Relaxed point defects in Mg2SnGeN4 (Pmn21)

Each is one defect in a periodic cell, named by the atoms that it adds and removes. Nearby atoms may have rearranged, and its site needn't be the most stable one. Unless it was free, the lattice is the bulk crystal's, which may come from another functional.

Ge in place of one N atom (Ge9Mg16N31Sn8, charge -1), loosely relaxed in r2SCAN:
64
Lattice="6.5318 5.8556 -5.3288 6.5318 -5.8556 -5.3288 -6.5318 5.8556 -5.3288" pbc="T T T"
Mg 4.892 4.905 -13.304
N 3.292 3.689 -12.831
N 4.77 6.896 -12.738
N 6.527 3.927 -12.585
Mg 1.629 7.208 -10.866
Mg 11.358 0.948 -10.694
Mg 4.928 0.969 -10.675
Sn 3.313 3.823 -10.714
Ge 6.529 3.92 -10.715
Mg 4.847 6.818 -10.652
Mg 1.62 1.015 -10.644
Mg 8.136 1.011 -10.493
N -0.089 2.025 -10.122
N 6.496 2.15 -10.087
N 5.042 4.829 -10.105
N -0.049 8.088 -10.097
N 3.303 1.899 -9.891
N 9.8 1.966 -9.903
N 3.268 7.904 -9.903
Ge 1.467 5.09 -9.797
Mg -1.622 4.867 -8.05
Mg 4.869 -0.955 -7.975
Mg 1.611 -0.947 -8.022
Sn -0.023 2.04 -8.049
Ge 3.252 1.956 -8.014
Ge 9.809 1.997 -8.05
Sn 6.458 2.086 -8.03
Mg 4.816 4.878 -8.029
Ge 3.232 7.836 -8.028
Sn 0.031 7.869 -8.026
Mg 8.147 -0.985 -7.937
N 8.223 1.083 -7.566
N 3.234 -2.083 -7.462
N 1.703 1.033 -7.438
N 4.793 1.027 -7.402
N -3.282 3.768 -7.409
Mg 1.649 4.911 -7.355
N -1.697 6.846 -7.43
N 4.745 6.859 -7.446
N 6.469 -2.004 -7.306
N 3.307 3.682 -7.283
N 6.503 3.982 -7.237
N 1.743 7.011 -7.228
N -0.093 3.865 -7.139
Sn 3.172 -2.029 -5.399
Ge 6.386 -2.027 -5.416
Mg 1.608 0.951 -5.356
Ge 6.503 4.001 -5.36
Mg 4.95 0.923 -5.325
Ge -0.047 3.842 -5.288
Sn -3.247 3.942 -5.336
Sn 3.327 3.744 -5.225
N 4.85 -1.073 -4.806
N 1.501 -1.017 -4.755
N 1.544 4.799 -4.828
N -5.009 4.891 -4.765
N -0.015 2.058 -4.739
N -1.509 4.871 -4.708
N 4.974 4.877 -4.716
N 3.267 1.829 -4.555
Mg 1.629 -0.962 -2.676
Sn -0.02 1.95 -2.68
Ge 3.281 1.892 -2.692
N 1.737 1.003 -2.066

Ge in place of one N atom (Ge9Mg16N31Sn8, charge +2, atomic moments summing to 0.6 μB), relaxed in r2SCAN:
64
Lattice="6.5318 5.8556 -5.3288 6.5318 -5.8556 -5.3288 -6.5318 5.8556 -5.3288" pbc="T T T"
Mg 4.881 4.892 -13.29
Ge 3.355 7.819 -13.248
N 3.247 3.739 -12.747
N 6.54 3.925 -12.571
N 4.728 6.815 -12.499
Mg 1.676 0.852 -10.71
Sn 3.232 3.846 -10.694
Ge 6.518 3.895 -10.711
Mg 1.635 6.885 -10.718
Mg 4.872 1.018 -10.627
Mg 8.111 1 -10.61
Mg 4.856 6.806 -10.444
N 6.537 2.13 -10.077
N 4.983 4.775 -10.096
N 1.525 4.904 -10.105
N 0.01 7.972 -10.073
N 3.148 1.954 -9.88
N 10.273 2.013 -9.867
Ge -0.7 2.099 -9.945
N 3.209 7.856 -9.911
Mg 4.911 4.797 -8.081
Ge 3.229 7.868 -8.069
Mg 1.635 -0.96 -7.988
Mg 4.853 -0.888 -8.031
Mg 8.225 -0.917 -8.031
Ge 3.237 1.97 -8.003
Sn 6.531 2.061 -8.01
Mg -1.614 4.925 -7.983
Mg 1.625 4.904 -7.989
Ge -3.258 7.813 -7.985
Sn 0.003 7.876 -7.998
N 4.788 6.856 -7.65
N 8.292 1.075 -7.511
Sn -0.003 1.95 -7.544
N 3.284 -2.09 -7.415
N 6.533 -1.805 -7.361
N 4.798 1.081 -7.434
N -3.238 3.764 -7.436
N 3.248 3.756 -7.407
N -1.731 6.902 -7.373
N 1.798 0.985 -7.279
N 1.777 6.905 -7.35
N 6.53 3.94 -7.203
N 0.006 3.968 -7.163
Mg 4.382 6.327 -5.777
Ge 6.492 -1.666 -5.51
Sn 3.276 -1.918 -5.367
Mg 4.891 1.069 -5.352
Sn -3.261 3.873 -5.36
Sn 3.198 3.721 -5.329
Ge 6.514 3.896 -5.335
Ge -0.008 4.002 -5.303
Mg 1.637 0.916 -5.204
N 4.954 -0.867 -4.766
N 0.011 2.174 -4.772
N 1.579 4.881 -4.754
N 1.518 -1.08 -4.708
N 4.93 4.735 -4.726
N -5.012 4.817 -4.735
N -1.563 4.892 -4.747
N 3.249 1.886 -4.512
Sn 0.002 2.09 -2.68
Mg 1.634 -0.975 -2.639
N 1.702 1.044 -2.088

Ge in place of one N atom (Ge9Mg16N31Sn8, charge +4, atomic moments summing to 0.7 μB), loosely relaxed in r2SCAN:
64
Lattice="6.5318 5.8556 -5.3288 6.5318 -5.8556 -5.3288 -6.5318 5.8556 -5.3288" pbc="T T T"
Mg 4.863 4.835 -13.391
N 3.215 3.702 -12.811
N 4.758 6.811 -12.797
N 6.464 3.892 -12.513
Sn 3.26 3.67 -10.777
Mg 4.951 6.819 -10.762
Mg 8.105 0.966 -10.656
Mg 1.489 6.862 -10.723
Mg 1.574 0.892 -10.621
Mg 4.857 0.923 -10.646
Mg 11.375 0.967 -10.624
Ge 6.465 3.896 -10.638
Ge -0.001 9.687 -10.632
N -0.034 2.117 -10.086
N 6.467 2.099 -10.1
N 4.867 4.817 -9.972
N -0.067 7.934 -10.017
N 3.21 1.865 -9.898
N 9.734 1.922 -9.903
N 1.567 4.818 -9.946
N 3.233 7.689 -9.837
Mg 3.273 5.76 -9.004
Ge 3.17 1.956 -8.05
Mg 8.136 -0.993 -7.988
Ge 9.756 1.896 -8.036
Sn -0.073 2.026 -7.999
Sn 6.504 1.971 -8.039
Mg -1.701 4.915 -7.998
Sn -0.076 7.848 -7.966
Mg 1.56 -0.959 -7.94
Mg 4.835 -0.921 -7.919
Ge 1.258 4.789 -7.881
Ge 3.253 7.947 -7.931
Mg 5.045 4.775 -7.676
N 3.031 3.893 -7.484
N 1.732 6.755 -7.471
N 8.225 0.968 -7.431
N 1.666 1.058 -7.401
N 4.713 1.101 -7.4
N -3.213 3.673 -7.399
N 4.703 6.824 -7.437
N -1.799 6.85 -7.388
N 3.21 -2.055 -7.342
N 6.494 -1.942 -7.208
N 6.639 3.801 -7.163
Sn 3.209 -2.009 -5.256
Ge 6.48 -1.967 -5.338
Mg 1.59 0.935 -5.316
Mg 4.847 0.972 -5.314
Sn -3.335 3.755 -5.338
Sn 3.203 3.801 -5.325
Ge -0.063 3.836 -5.071
N 4.954 4.799 -4.862
N 1.46 4.812 -4.789
N 1.46 -1.03 -4.709
N 4.981 -1.022 -4.724
N -0.032 2.058 -4.687
N -5.02 4.763 -4.69
N -1.597 4.772 -4.747
N 3.202 1.911 -4.578
Ge 3.206 1.896 -2.711
Mg 1.654 -1.01 -2.632
Sn -0.032 1.965 -2.591
N 1.694 0.979 -2.052

Sn in place of one N atom (Ge8Mg16N31Sn9, charge +1), loosely relaxed in r2SCAN:
64
Lattice="6.5318 5.8556 -5.3288 6.5318 -5.8556 -5.3288 -6.5318 5.8556 -5.3288" pbc="T T T"
Mg 4.878 4.916 -13.298
Ge 3.347 7.806 -13.272
N 3.251 3.74 -12.744
N 6.539 3.935 -12.588
N 4.713 6.83 -12.473
Mg 1.8 0.772 -10.808
Sn 3.219 3.86 -10.689
Ge 6.522 3.897 -10.726
Mg 1.626 6.908 -10.729
Mg 4.888 1.024 -10.613
Mg 8.13 1.033 -10.573
Mg 4.855 6.812 -10.404
Sn -0.518 1.863 -10.059
N 6.531 2.138 -10.076
N 4.988 4.766 -10.111
N 1.551 4.963 -10.093
N -0.002 7.989 -10.077
N 10.142 1.95 -9.895
N 3.15 1.956 -9.882
N 3.193 7.861 -9.926
Mg 4.916 4.786 -8.104
Ge 3.215 7.881 -8.089
Mg 1.642 -0.929 -7.98
Mg 4.855 -0.889 -7.995
Mg 8.217 -0.915 -8.004
Ge 3.226 1.972 -7.997
Sn 6.53 2.07 -8.01
Mg -1.607 4.925 -7.995
Mg 1.621 4.92 -7.983
Ge -3.237 7.816 -7.999
Sn 0.009 7.881 -8.002
N 4.747 6.831 -7.735
N 8.276 1.082 -7.5
Sn 0.005 1.998 -7.514
N -3.231 3.759 -7.456
N 3.279 -2.088 -7.41
N 4.799 1.096 -7.444
N 3.245 3.769 -7.408
N -1.72 6.904 -7.362
N 6.535 -1.793 -7.32
N 1.777 6.916 -7.334
N 1.818 1.003 -7.217
N 6.534 3.953 -7.206
N 0.008 4.013 -7.106
Mg 4.249 6.294 -5.869
Sn 3.294 -1.947 -5.353
Ge 6.5 -1.683 -5.43
Mg 4.89 1.072 -5.37
Sn -3.245 3.86 -5.376
Sn 3.183 3.715 -5.323
Ge 6.505 3.922 -5.333
Ge -0.005 4.026 -5.256
Mg 1.637 0.918 -5.155
N 4.934 -0.839 -4.768
N 1.52 -1.092 -4.725
N 0.012 2.195 -4.728
N 4.898 4.744 -4.745
N -4.988 4.794 -4.732
N -1.577 4.904 -4.715
N 1.588 4.902 -4.726
N 3.27 1.887 -4.519
Mg 1.642 -0.997 -2.673
Sn -0.008 2.08 -2.608
N 1.745 1.012 -2.162

Sn in place of one N atom (Ge8Mg16N31Sn9, charge +3), loosely relaxed in r2SCAN:
64
Lattice="6.5318 5.8556 -5.3288 6.5318 -5.8556 -5.3288 -6.5318 5.8556 -5.3288" pbc="T T T"
Mg 4.85 4.84 -13.393
N 3.203 3.714 -12.839
N 4.724 6.785 -12.776
N 6.459 3.927 -12.512
Sn 3.255 3.675 -10.799
Mg 1.507 6.867 -10.765
Mg 4.943 6.787 -10.74
Mg 1.568 0.912 -10.572
Mg 4.866 0.894 -10.647
Mg 8.114 0.966 -10.634
Mg 11.399 0.978 -10.588
Ge 6.465 3.901 -10.638
Ge -0.001 9.691 -10.634
N 6.466 2.1 -10.111
N 1.603 4.846 -10.061
N -0.027 2.153 -9.979
N 4.864 4.803 -9.961
N -0.054 7.935 -10.024
N 3.23 1.868 -9.9
N 9.746 1.927 -9.901
N 3.243 7.69 -9.839
Mg 3.245 5.76 -8.997
Sn 6.496 1.981 -8.051
Mg 8.099 -1.014 -8.039
Mg 4.874 -0.931 -7.963
Ge 9.755 1.897 -8.038
Ge 3.183 1.954 -8.047
Mg -1.759 4.964 -8.015
Sn -0.07 7.879 -7.962
Mg 1.571 -0.952 -7.946
Sn -0.088 2.038 -7.859
Ge 3.284 7.981 -7.925
Sn 1.082 4.869 -7.813
Mg 5.038 4.778 -7.687
N 8.21 0.961 -7.478
N 3.078 3.858 -7.474
N 3.239 -2.009 -7.36
N 1.691 1.034 -7.395
N 4.733 1.082 -7.415
N -3.23 3.676 -7.406
N 4.705 6.828 -7.403
N -1.805 6.892 -7.381
N 1.779 6.923 -7.425
N 6.492 -1.972 -7.199
N 6.632 3.807 -7.165
Sn 3.221 -2.01 -5.278
Ge 6.495 -1.961 -5.332
Mg 1.606 0.906 -5.31
Mg 4.859 0.97 -5.327
Ge -0.092 3.677 -5.268
Sn -3.322 3.759 -5.339
Sn 3.206 3.789 -5.331
N 1.413 4.757 -4.872
N -1.562 4.722 -4.775
N 4.957 4.798 -4.849
N 1.471 -1.05 -4.698
N 4.977 -1.016 -4.734
N -5.018 4.763 -4.693
N 3.212 1.896 -4.577
N -0.024 1.956 -4.627
Ge 3.197 1.906 -2.708
Mg 1.647 -1.005 -2.621
Sn -0.027 1.943 -2.581
N 1.707 0.977 -2.01

Sn in place of one N atom (Ge8Mg16N31Sn9, charge +5), loosely relaxed in r2SCAN:
64
Lattice="6.5318 5.8556 -5.3288 6.5318 -5.8556 -5.3288 -6.5318 5.8556 -5.3288" pbc="T T T"
Mg 4.857 4.853 -13.357
N 3.216 3.702 -12.816
N 4.778 6.864 -12.774
N 6.464 3.92 -12.505
Sn 3.256 3.664 -10.783
Mg 1.602 0.879 -10.667
Mg 11.351 0.953 -10.677
Mg 4.95 6.842 -10.738
Mg 1.48 6.869 -10.73
Mg 4.863 0.934 -10.637
Mg 8.105 1.005 -10.627
Ge 6.465 3.908 -10.635
Ge 0.003 9.706 -10.626
N -0.034 2.108 -10.166
N 6.463 2.116 -10.083
N 1.555 4.809 -9.992
N 4.857 4.827 -9.99
N -0.069 7.95 -10.018
N 3.206 1.862 -9.893
N 9.754 1.931 -9.898
N 3.217 7.688 -9.834
Mg 3.241 5.745 -9.026
Sn -0.05 1.861 -8.14
Mg 8.153 -0.984 -7.985
Ge 3.217 1.942 -8.046
Ge 9.751 1.92 -8.038
Sn 6.507 1.97 -8.025
Mg -1.817 4.958 -8.038
Sn -0.092 7.888 -7.969
Mg 1.573 -0.969 -7.936
Mg 4.821 -0.934 -7.907
Ge 3.228 7.927 -7.935
Sn 1.19 4.657 -7.752
Mg 5.063 4.762 -7.753
N 4.682 6.8 -7.462
N 8.24 0.972 -7.437
N 1.674 1.073 -7.394
N 4.732 1.069 -7.395
N -3.229 3.681 -7.386
N 3.142 3.827 -7.441
N 1.68 6.766 -7.44
N -1.794 6.864 -7.378
N 3.206 -2.08 -7.344
N 6.495 -1.952 -7.248
N 6.634 3.804 -7.154
Ge 6.483 -1.95 -5.378
Sn 3.202 -2.007 -5.267
Mg 1.589 0.951 -5.304
Mg 4.86 0.971 -5.317
Sn -3.337 3.758 -5.325
Sn 3.273 3.79 -5.289
Ge -0.061 3.882 -4.946
N 1.498 4.828 -4.821
N 4.982 4.826 -4.806
N 1.461 -1.019 -4.711
N 4.983 -1.028 -4.74
N -0.029 2.094 -4.702
N -5.013 4.776 -4.683
N -1.607 4.792 -4.726
N 3.214 1.9 -4.575
Ge 3.207 1.899 -2.714
Mg 1.638 -1.018 -2.636
Sn -0.043 1.945 -2.592
N 1.694 0.972 -2.077

Sn in place of one N atom (Ge8Mg16N31Sn9, charge -1), loosely relaxed in r2SCAN:
64
Lattice="6.5318 5.8556 -5.3288 6.5318 -5.8556 -5.3288 -6.5318 5.8556 -5.3288" pbc="T T T"
Mg 4.902 4.914 -13.312
N 3.31 3.671 -12.873
N 4.766 6.898 -12.737
N 6.531 3.932 -12.591
Mg 1.627 7.339 -10.933
Sn 3.391 3.771 -10.761
Mg 11.342 0.941 -10.708
Mg 4.945 0.956 -10.682
Ge 6.546 3.921 -10.723
Mg 4.831 6.813 -10.653
Mg 1.622 1.018 -10.645
Mg 8.138 1.022 -10.439
N -0.102 1.993 -10.126
N 6.491 2.155 -10.093
N 5.068 4.827 -10.111
N -0.065 8.122 -10.098
N 3.319 1.872 -9.89
N 9.811 1.975 -9.904
N 3.267 7.932 -9.902
Sn 1.477 5.169 -9.722
Ge 9.816 2.005 -8.056
Mg -1.615 4.859 -8.055
Mg 4.871 -0.953 -7.976
Mg 1.611 -0.943 -8.033
Sn -0.022 2.038 -8.05
Ge 3.252 1.954 -8.009
Sn 6.438 2.1 -8.042
Mg 4.794 4.873 -8.037
Ge 3.227 7.844 -8.023
Sn 0.043 7.87 -8.026
Mg 8.148 -0.989 -7.922
N 8.214 1.097 -7.61
N 3.234 -2.072 -7.472
N 4.736 6.854 -7.456
N 1.702 1.031 -7.445
N 4.795 1.025 -7.401
N -3.285 3.771 -7.402
N -1.688 6.838 -7.433
N 6.46 -2.026 -7.328
N 3.312 3.666 -7.254
N 6.497 3.993 -7.241
Mg 1.656 4.919 -7.194
N 1.75 7.048 -7.174
N -0.101 3.853 -7.121
Ge 6.336 -2.071 -5.442
Sn 3.157 -2.032 -5.413
Mg 1.608 0.941 -5.367
Ge 6.495 4.028 -5.363
Mg 4.966 0.911 -5.329
Ge -0.054 3.82 -5.274
Sn -3.234 3.97 -5.331
Sn 3.348 3.717 -5.199
N 4.829 -1.085 -4.813
N 1.506 -1.017 -4.753
N 1.551 4.787 -4.843
N -5.008 4.9 -4.77
N -0.016 2.038 -4.74
N -1.492 4.875 -4.699
N 4.967 4.89 -4.715
N 3.27 1.797 -4.561
Mg 1.629 -0.965 -2.678
Sn -0.021 1.925 -2.687
Ge 3.287 1.865 -2.703
N 1.741 0.996 -2.063

Sn in place of one N atom (Ge8Mg16N31Sn9, charge -3), loosely relaxed in r2SCAN:
64
Lattice="6.5318 5.8556 -5.3288 6.5318 -5.8556 -5.3288 -6.5318 5.8556 -5.3288" pbc="T T T"
Mg 4.872 4.902 -13.305
N 3.254 3.723 -12.741
N 6.532 3.934 -12.603
N 4.669 6.805 -12.536
Mg 2.048 0.732 -10.888
Mg 11.012 0.73 -10.888
Mg 4.984 0.975 -10.67
Mg 8.077 0.975 -10.671
Sn 3.21 3.816 -10.654
Ge 6.533 3.902 -10.726
Mg 1.645 6.937 -10.717
Mg 4.875 6.786 -10.474
Sn -0.002 1.964 -10.188
N 6.531 2.133 -10.107
N 4.999 4.771 -10.1
N 1.607 5.044 -10.091
N 0.001 8.015 -10.13
N 3.381 1.899 -9.891
N 9.679 1.897 -9.89
N 3.241 7.835 -9.91
Mg 4.875 4.813 -8.063
Ge 3.215 7.816 -8.057
Mg 1.662 -0.954 -7.975
Mg 4.845 -0.917 -8.006
Mg 8.221 -0.916 -8.007
Ge 3.248 1.908 -8.022
Ge 9.816 1.907 -8.021
Sn 6.532 2.034 -8.03
Mg -1.606 4.892 -8.014
Mg 1.608 4.892 -8.015
Sn -0.001 7.879 -8.049
Sn 0 1.932 -7.603
N 4.679 6.778 -7.597
N -3.226 3.716 -7.481
N 3.227 3.716 -7.482
N 3.28 -2.133 -7.411
N 4.813 1.057 -7.433
N 8.25 1.057 -7.432
N -1.716 6.883 -7.402
N 1.715 6.884 -7.404
N 6.533 -1.746 -7.34
N 1.864 0.95 -7.207
N 6.533 3.952 -7.245
N 0.001 3.97 -7.118
Ge 6.533 -1.59 -5.445
Mg 4.888 1.081 -5.389
Sn -3.215 3.822 -5.396
Sn 3.217 3.821 -5.396
Ge 6.533 3.951 -5.365
Sn 3.326 -2.043 -5.324
Ge 0.001 3.941 -5.259
Mg 1.658 0.929 -5.146
N 1.536 -1.086 -4.772
N 4.928 -0.811 -4.762
N 0.001 2.135 -4.694
N -4.944 4.773 -4.747
N 4.946 4.771 -4.747
N -1.548 4.872 -4.729
N 1.55 4.872 -4.73
N 3.291 1.979 -4.581
Mg 1.659 -1.042 -2.735
Ge 3.318 1.96 -2.728
Sn 0 2.026 -2.496
N 1.853 0.923 -2.269

Sn in place of one N atom (Ge8Mg16N31Sn9, charge +2, atomic moments summing to 0.7 μB), loosely relaxed in r2SCAN:
64
Lattice="6.5318 5.8556 -5.3288 6.5318 -5.8556 -5.3288 -6.5318 5.8556 -5.3288" pbc="T T T"
Mg 4.866 4.838 -13.386
N 3.228 3.707 -12.82
N 4.756 6.792 -12.783
N 6.464 3.894 -12.516
Sn 3.25 3.677 -10.784
Mg 11.378 0.958 -10.651
Mg 4.945 6.816 -10.728
Mg 1.501 6.862 -10.743
Mg 1.586 0.886 -10.633
Mg 4.86 0.904 -10.643
Mg 8.135 0.969 -10.633
Ge 6.455 3.902 -10.642
Ge 0.002 9.684 -10.634
N -0.034 2.064 -10.168
N 6.473 2.101 -10.105
N 1.579 4.82 -10.082
N 4.852 4.811 -9.955
N -0.059 7.931 -10.014
N 3.22 1.867 -9.894
N 9.76 1.941 -9.893
N 3.232 7.687 -9.839
Mg 3.138 5.733 -8.936
Mg 1.572 -0.977 -7.956
Mg 8.134 -0.988 -7.963
Ge 3.174 1.937 -8.036
Ge 9.781 1.903 -8.027
Sn -0.057 2.023 -8.029
Sn 6.506 1.98 -8.045
Mg -1.759 4.956 -8.027
Mg 4.868 -0.914 -7.935
Sn -0.044 7.824 -7.946
Ge 3.28 7.98 -7.926
Sn 0.962 4.691 -7.727
Mg 5.024 4.777 -7.709
N 3.242 -2.008 -7.353
N 1.694 0.99 -7.418
N 8.228 0.997 -7.442
N 4.741 1.099 -7.399
N -3.223 3.685 -7.392
N 3.049 3.842 -7.447
N 4.71 6.823 -7.444
N -1.816 6.884 -7.384
N 1.804 6.9 -7.421
N 6.494 -1.949 -7.217
N 6.622 3.814 -7.169
Ge 6.49 -1.994 -5.357
Sn 3.21 -2.001 -5.28
Mg 1.577 0.941 -5.334
Mg 4.858 0.969 -5.321
Sn -3.296 3.763 -5.32
Sn 3.205 3.809 -5.298
Ge -0.045 3.833 -5.218
N 4.97 4.797 -4.846
N 1.456 -1.034 -4.705
N 4.977 -1.027 -4.748
N -0.028 2.051 -4.664
N -5.012 4.753 -4.704
N -1.594 4.774 -4.697
N 1.507 4.827 -4.704
N 3.209 1.899 -4.587
Ge 3.2 1.909 -2.718
Mg 1.645 -1.007 -2.628
Sn -0.027 1.969 -2.605
N 1.707 0.976 -2.058

Sn in place of one N atom (Ge8Mg16N31Sn9, charge +4, atomic moments summing to 0.7 μB), loosely relaxed in r2SCAN:
64
Lattice="6.5318 5.8556 -5.3288 6.5318 -5.8556 -5.3288 -6.5318 5.8556 -5.3288" pbc="T T T"
Mg 4.86 4.841 -13.375
N 3.216 3.703 -12.814
N 4.759 6.813 -12.791
N 6.462 3.912 -12.509
Sn 3.252 3.667 -10.779
Mg 4.947 6.829 -10.754
Mg 11.362 0.953 -10.656
Mg 1.486 6.864 -10.73
Mg 1.592 0.88 -10.644
Mg 4.863 0.932 -10.647
Mg 8.114 1.003 -10.635
Ge 6.458 3.907 -10.638
Ge 0.002 9.695 -10.633
N -0.034 2.084 -10.169
N 6.465 2.112 -10.092
N 1.554 4.81 -10.001
N 4.854 4.824 -9.975
N -0.066 7.942 -10.015
N 3.213 1.862 -9.894
N 9.752 1.935 -9.898
N 3.23 7.69 -9.839
Mg 3.227 5.754 -8.995
Sn -0.062 1.948 -8.081
Mg 8.153 -0.982 -7.971
Ge 3.193 1.933 -8.042
Ge 9.764 1.905 -8.035
Sn 6.506 1.974 -8.033
Mg -1.775 4.949 -8.024
Sn -0.073 7.871 -7.96
Mg 1.569 -0.971 -7.948
Mg 4.832 -0.915 -7.908
Ge 3.251 7.956 -7.932
Sn 1.114 4.708 -7.75
Mg 5.044 4.762 -7.723
N 3.099 3.834 -7.452
N 4.694 6.81 -7.456
N 1.683 1.025 -7.414
N 8.231 0.979 -7.437
N 4.735 1.085 -7.393
N -3.221 3.678 -7.394
N 1.741 6.841 -7.436
N -1.801 6.872 -7.385
N 3.222 -2.044 -7.347
N 6.496 -1.952 -7.248
N 6.634 3.808 -7.162
Ge 6.481 -1.98 -5.375
Sn 3.206 -2.003 -5.268
Mg 1.588 0.94 -5.331
Mg 4.859 0.968 -5.313
Sn -3.329 3.752 -5.335
Sn 3.247 3.785 -5.308
Ge -0.057 3.87 -4.962
N 1.494 4.826 -4.796
N 4.97 4.807 -4.831
N 1.457 -1.024 -4.71
N 4.988 -1.03 -4.74
N -0.028 2.081 -4.698
N -5.011 4.761 -4.694
N -1.602 4.788 -4.731
N 3.206 1.897 -4.577
Ge 3.203 1.901 -2.712
Mg 1.645 -1.017 -2.636
Sn -0.036 1.941 -2.586
N 1.699 0.968 -2.067

Sn in place of one Mg atom (Ge20Mg39N80Sn21, charge +2), relaxed in r2SCAN:
160
Lattice="-13.0637 0 0 -6.5318 -5.8556 10.6576 -6.5318 11.7113 5.3288" pbc="T T T"
Ge -3.282 1.959 2.642
Mg -14.712 -0.98 2.672
Mg -11.422 -0.996 2.729
Mg -8.168 -0.976 2.67
Mg -4.893 -0.972 2.666
Sn -13.098 2.026 2.739
Ge -9.788 1.955 2.691
Sn -6.522 2.033 2.657
Mg -14.712 4.895 2.675
Mg -11.424 4.895 2.678
Mg -8.163 4.898 2.684
Mg -4.892 4.893 2.672
N -14.817 1.013 3.247
N -11.339 1.018 3.205
N -8.262 1.023 3.231
N -4.803 1.019 3.242
N -9.797 3.736 3.23
N -3.266 3.739 3.239
N -14.798 6.886 3.239
N -11.328 6.881 3.236
N -8.258 6.89 3.244
N -4.8 6.888 3.24
N -13.066 3.936 3.425
N -6.53 3.926 3.429
Sn -16.335 -2.03 5.302
Ge -13.069 -1.96 5.299
Sn -9.793 -2.036 5.317
Ge -6.529 -1.948 5.283
Mg -14.705 0.959 5.348
Mg -11.435 0.962 5.34
Mg -8.151 0.965 5.337
Mg -4.906 0.968 5.334
Sn -16.335 3.828 5.317
Sn -9.791 3.837 5.323
Ge -13.067 3.911 5.307
Ge -6.527 3.904 5.302
Mg -17.969 6.822 5.327
Mg -14.689 6.817 5.328
Mg -11.434 6.828 5.326
Mg -8.153 6.829 5.331
Sn -16.271 9.653 5.289
Sn -9.813 9.685 5.303
Ge -6.581 9.744 5.279
Ge -13.052 9.759 5.292
N -14.604 -1.037 5.903
N -11.53 -1.031 5.891
N -8.061 -1.032 5.901
N -4.998 -1.032 5.9
N -13.065 2.116 5.878
N -6.532 2.118 5.898
N -18.062 4.836 5.905
N -14.601 4.831 5.902
N -11.528 4.833 5.892
N -8.061 4.838 5.898
N -13.067 7.978 5.889
N -6.516 7.994 5.907
N -18.051 10.692 5.916
N -14.592 10.693 5.907
N -11.531 10.694 5.906
N -8.072 10.692 5.906
N -16.335 1.931 6.094
N -9.796 1.93 6.076
N -16.335 7.79 6.093
N -9.792 7.793 6.082
Ge -16.285 -3.884 7.949
Sn -6.593 -3.813 7.924
Ge -9.812 -3.907 7.961
Sn -13.052 -3.831 7.972
Mg -17.957 -0.961 7.977
Mg -14.694 -0.962 7.984
Mg -11.424 -0.97 7.986
Mg -8.176 -0.961 7.987
Ge -16.332 1.948 7.965
Ge -9.797 1.946 7.954
Sn -13.063 2.022 7.964
Sn -6.53 2.023 7.975
Mg -17.956 4.882 7.996
Mg -14.706 4.881 7.992
Mg -11.423 4.883 7.984
Mg -8.167 4.883 7.991
Ge -16.329 7.801 7.969
Ge -9.798 7.804 7.952
Sn -19.598 7.869 7.988
Sn -13.063 7.877 7.963
N -9.796 3.731 8.547
N -16.333 -2.12 8.565
N -9.793 -2.122 8.559
N -17.864 1.016 8.573
N -14.793 1.02 8.563
N -11.332 1.019 8.553
N -8.264 1.019 8.565
N -16.33 3.731 8.562
N -17.862 6.878 8.568
N -14.794 6.876 8.557
N -11.331 6.877 8.551
N -8.269 6.876 8.565
N -16.324 9.586 8.566
N -9.802 9.584 8.562
N -6.524 -1.946 8.75
N -13.062 3.919 8.741
N -13.064 9.773 8.747
N -13.066 -1.936 8.754
N -19.595 3.918 8.752
N -19.605 9.771 8.754
Sn -16.301 -1.955 10.626
Sn -9.809 -2.021 10.632
Ge -19.595 -1.914 10.61
Ge -13.05 -1.947 10.624
Mg -11.436 0.976 10.646
Sn -16.332 3.83 10.636
Sn -9.791 3.828 10.619
Ge -19.594 3.902 10.623
Ge -13.064 3.906 10.611
Mg -14.698 6.811 10.639
Mg -11.437 6.814 10.623
Sn -17.976 -4.887 10.67
Mg -14.636 -4.899 10.655
Mg -11.44 -4.882 10.669
Mg -8.216 -4.903 10.657
Mg -17.969 0.98 10.662
Mg -14.682 0.985 10.654
Mg -8.158 0.972 10.656
Mg -21.226 6.814 10.652
Mg -17.971 6.815 10.658
N -13.067 -3.725 11.239
N -18.057 -1.04 11.238
N -14.582 -1.017 11.247
N -11.527 -1.014 11.234
N -8.059 -1.043 11.237
N -19.597 2.117 11.228
N -13.057 2.127 11.223
N -21.13 4.829 11.226
N -18.062 4.828 11.233
N -14.595 4.829 11.225
N -11.525 4.834 11.216
N -19.602 7.968 11.228
N -13.06 7.965 11.206
N -19.607 -3.754 11.255
N -16.322 -3.916 11.412
N -9.801 -3.91 11.427
N -16.325 1.931 11.417
N -9.797 1.935 11.413
N -22.878 7.777 11.427
N -16.327 7.779 11.421
Ge -22.862 1.947 13.282
Sn -19.593 2.026 13.303
Ge -16.327 1.954 13.288
Sn -13.062 2.022 13.295
Mg -21.228 4.884 13.305
Mg -17.957 4.883 13.318
Mg -14.71 4.884 13.307
Mg -11.424 4.851 13.276
N -22.863 3.744 13.886
N -16.327 3.739 13.889
N -24.409 6.887 13.913
N -21.327 6.879 13.908
N -17.865 6.875 13.907
N -14.802 6.877 13.906
N -19.598 3.926 14.081
N -13.058 3.934 14.08
